Relaxed surfaces of Ag2F7NO (P21)

Miller indices refer to the conventional cell with roughly a = 4.5 Å, b = 17.5 Å, c = 3.7 Å, beta = 81.0°. A slab's termination, or an adsorbate's site, needn't be the most stable one. Unless it was free, the lattice is the bulk crystal's, which may come from another functional.

A (100) slab (12 Ag, 42 F, 6 N and 6 O atoms), relaxed in r2SCAN+rVV10:
66
Lattice="3.723 0 0 0 17.6265 0 0 0 29.7053" pbc="T T F"
F 0.986 6.786 7.184
F 2.816 8.797 7.882
F 0.647 11.113 8.438
Ag 2.377 6.922 8.461
F 2.133 5.059 8.951
Ag 2.971 10.143 9.322
F 0.04 7.04 9.759
O 1.098 13.367 9.846
N 0.305 4.098 9.898
F 2.177 2.636 10.165
F 1.57 9.214 10.19
F 3.517 0.288 10.719
F 2.981 11.537 10.675
N 1.091 12.881 10.808
O 0.306 4.528 10.884
F 1.309 15.801 11.063
Ag 2.138 1.298 11.547
F 1.662 6.677 11.609
F 2.96 13.857 11.885
F 3.476 8.792 12.296
F 0.727 2.29 12.372
Ag 2.668 15.704 12.392
Ag 3.048 6.922 12.887
F 1.308 11.111 12.892
F 2.202 17.553 12.992
F 2.824 5.053 13.362
F 0.318 15.476 13.689
Ag 3.623 10.139 13.752
F 0.714 7.066 14.174
O 1.702 13.334 14.32
N 0.997 4.097 14.396
F 2.764 2.674 14.566
F 2.229 9.184 14.605
F 0.441 0.371 15.1
F 3.63 11.487 15.139
N 1.674 12.91 15.31
O 0.969 4.521 15.385
F 1.956 15.879 15.532
Ag 2.771 1.325 15.953
F 2.353 6.663 16.016
F 3.57 13.866 16.343
F 0.469 8.74 16.713
F 1.363 2.298 16.814
Ag 3.345 15.736 16.818
Ag 0.003 6.891 17.313
F 1.943 11.103 17.333
F 2.918 17.605 17.41
F 3.433 5.044 17.82
F 1.009 15.491 18.097
Ag 0.533 10.111 18.158
F 1.361 6.988 18.643
O 2.364 13.341 18.821
N 1.58 4.068 18.897
F 3.412 2.723 19.031
F 2.877 9.101 18.986
F 1.101 0.401 19.516
F 0.494 11.45 19.54
N 2.366 12.912 19.807
O 1.572 4.554 19.859
F 2.631 15.854 19.946
Ag 3.422 1.33 20.383
F 0.538 13.872 20.755
Ag 0.293 15.735 21.244
F 2.024 2.3 21.268
F 3.578 17.61 21.824
F 1.685 15.599 22.522

A (110) slab (12 Ag, 42 F, 6 N and 6 O atoms), relaxed in r2SCAN+rVV10 with the first 25 atoms held:
66
Lattice="3.723 0 0 0.6677 18.171 0 0 0 28.0185" pbc="T T F"
N 1.624 7.089 11.482
F 3.441 5.755 11.966
F 1.053 0.834 12.254
O 1.618 7.737 12.342
F 2.954 9.955 12.395
F 1.036 12.181 12.532
F 2.613 14.566 12.532
F 1.148 3.646 13.025
O 3.055 17.074 13.346
Ag 3.473 4.77 13.631
Ag 0.607 10.53 13.581
Ag 1.201 13.85 13.608
F 2.68 1.7 13.935
F 2.061 5.908 14.242
N 3.05 16.908 14.409
F 0.39 8.844 14.514
F 1.233 15.503 14.612
F 3.526 13.144 14.672
F 1.994 10.999 14.787
Ag 0.344 1.855 15.219
F 1.229 18.099 15.191
F 3.637 3.806 15.366
N 2.292 8.162 15.765
F 0.386 6.827 16.249
F 1.72 1.906 16.536
N 1.435 6.121 7.465
F 3.07 4.964 7.751
F 2.322 8.999 7.927
F 0.45 11.135 8.221
F 1.983 13.541 8.236
O 1.39 6.778 8.323
F 0.655 2.677 8.725
O 2.481 16.035 9.091
Ag 3.652 9.485 9.235
Ag 0.586 12.789 9.32
Ag 2.963 3.781 9.383
F 2.027 0.533 9.629
F 1.498 4.874 9.995
F 3.384 7.755 10.075
N 2.505 15.835 10.151
F 2.9 12.038 10.344
F 0.586 14.441 10.319
F 1.323 9.852 10.467
F 4.339 16.988 10.898
Ag 3.39 0.742 10.954
F 2.983 2.685 11.063
O 2.343 8.791 16.636
F 3.614 11.025 16.582
F 1.645 13.293 16.801
F 3.264 15.639 16.826
F 1.836 4.73 17.28
O 3.143 0.002 17.791
Ag 1.289 11.564 17.778
Ag 0.434 5.842 17.913
Ag 1.857 14.922 17.916
F 3.366 2.737 18.245
F 2.736 6.951 18.539
F 1.093 9.873 18.588
N 3.839 17.98 18.85
F 2.702 12.069 18.939
F 1.917 16.557 18.94
F 4.183 14.243 18.994
F 1.282 1.016 19.508
Ag 1.032 2.934 19.533
F 0.612 4.888 19.642
F 2.438 3.108 20.789

A (001) slab (16 Ag, 56 F, 8 N and 8 O atoms), relaxed in r2SCAN+rVV10:
88
Lattice="4.465 0 0 0 17.6265 0 0 0 30.0606" pbc="T T F"
O 1.391 13.094 7.424
F 2.682 15.399 7.433
N 0.424 13.55 7.594
F 1.355 1.22 8.108
F 1.817 10.91 8.464
F 0.256 8.699 8.594
Ag 2.014 16.266 8.99
F 3.486 17.595 9.017
F 0.62 14.901 9.096
Ag 2.751 1.817 9.248
F 3.756 12.556 9.247
F 2.095 3.613 9.259
Ag 3.278 10.72 9.667
F 1.287 6.425 9.758
Ag 4.27 7.608 10.069
F 2.751 8.881 10.271
F 4.17 2.352 10.407
F 1.314 17.14 10.514
F 0.286 10.648 10.86
N 1.748 4.721 11.085
O 1.621 13.065 11.053
F 3.134 15.261 11.116
N 0.668 13.496 11.315
O 0.798 4.404 11.482
F 3.741 6.51 11.551
F 1.873 1.772 11.77
F 2.382 10.973 12.229
F 0.93 8.533 12.29
F 3.887 0.033 12.464
Ag 2.482 16.262 12.623
Ag 3.371 1.916 12.931
F 1.124 14.896 12.875
F 4.308 12.574 13.149
F 2.975 3.791 13.181
Ag 3.858 10.707 13.409
F 1.74 6.204 13.512
Ag 0.333 7.504 13.763
F 3.324 8.837 13.892
F 0.382 2.135 14.118
F 1.824 17.25 14.089
F 0.87 10.551 14.587
O 2.155 13.085 14.807
F 3.608 15.306 14.786
N 2.141 4.723 15.041
N 1.2 13.536 15.019
O 1.185 4.272 15.254
F 4.197 6.493 15.274
F 2.471 1.738 15.473
F 2.959 10.948 15.942
F 1.517 8.437 15.972
F 0.017 0.024 16.169
Ag 3.007 16.318 16.298
F 1.6 15.017 16.549
Ag 3.947 1.893 16.652
F 3.498 3.761 16.912
F 0.365 12.604 16.879
Ag 4.434 10.729 17.13
F 2.216 6.083 17.186
Ag 0.858 7.448 17.438
F 3.918 8.846 17.596
F 0.958 2.16 17.832
F 2.411 17.346 17.77
F 1.467 10.585 18.291
F 4.064 15.323 18.509
O 2.542 13.217 18.579
N 2.672 4.683 18.746
F 0.207 6.448 18.945
O 1.719 4.252 19.007
N 1.593 13.535 18.976
F 3.054 1.835 19.201
F 2.026 8.327 19.547
F 3.635 11.165 19.653
F 0.59 0.068 19.79
Ag 3.536 16.421 19.992
F 2.053 15.238 20.302
Ag 0.063 1.907 20.394
F 4.05 3.742 20.814
Ag 0.589 10.631 20.813
F 1.246 12.426 20.802
F 2.721 6.087 20.964
F 4.319 8.782 21.043
Ag 1.326 7.453 21.071
F 3.085 17.512 21.467
F 1.523 2.097 21.596
F 1.986 10.033 21.952
N 2.916 4.737 22.467
O 1.949 4.281 22.636
F 0.659 6.585 22.628

A (120) slab (12 Ag, 42 F, 6 N and 6 O atoms), relaxed in r2SCAN+rVV10 with the first 28 atoms held:
66
Lattice="3.723 0 0 1.3354 19.7144 0 0 0 28.0578" pbc="T T F"
F 0.565 0.565 11.612
F 0.561 3.225 11.613
Ag 1.275 15.202 11.686
F 4.193 17.99 12.183
F 1.72 5.448 12.497
F 1.816 8.361 12.639
F 2.662 15.921 12.761
Ag 4.141 9.59 12.986
F 1.057 13.758 12.963
F 2.729 10.833 13.335
F 2.613 1.175 13.733
F 3.347 6.659 13.95
O 3.055 3.801 13.982
N 2.96 13.364 14.332
F 2.372 18.562 14.25
F 4.289 16.359 14.601
Ag 1.201 0.71 14.938
F 4.305 9.025 14.889
O 2.954 14.183 15.03
N 3.05 3.87 15.056
F 1.053 12.166 15.094
Ag 1.011 7.089 15.169
F 1.233 2.542 15.559
F 1.229 5.202 15.561
Ag 1.943 17.179 15.634
F 3.526 0.252 16.131
F 2.388 7.425 16.444
F 2.484 10.338 16.586
F 3.951 8.809 7.549
F 1.392 6.678 8.804
Ag 3.737 7.925 9.186
F 2.311 9.198 9.615
N 3.044 11.086 9.735
F 3.275 18.919 9.777
F 2.676 4.633 10.008
O 2.439 1.865 10.053
O 2.301 11.727 10.204
F 1.71 16.588 10.304
F 3.646 14.396 10.596
F 3.614 7.049 10.98
Ag 1.878 18.444 11.003
N 2.459 1.9 11.13
Ag 4.046 5.12 11.24
F 4.242 10.255 11.163
F 3.378 17.848 16.669
Ag 1.112 11.591 16.94
F 1.755 15.667 16.875
F 3.496 12.926 17.353
F 3.23 3.119 17.706
F 4.047 8.634 17.933
O 3.809 5.823 18.085
F 1.578 0.854 18.193
N 3.952 15.522 18.258
F 1.361 18.149 18.338
F 1.294 11.061 18.827
Ag 1.832 2.683 18.946
Ag 1.712 9.102 19.149
N 3.837 5.847 19.161
O 4.327 15.87 19.208
Ag 2.779 18.945 19.363
F 1.961 7.228 19.545
F 1.917 4.519 19.565
F 0.444 2.305 20.17
F 3.107 9.566 20.345
F 2.817 17.29 20.326
F 4.167 19.697 20.404
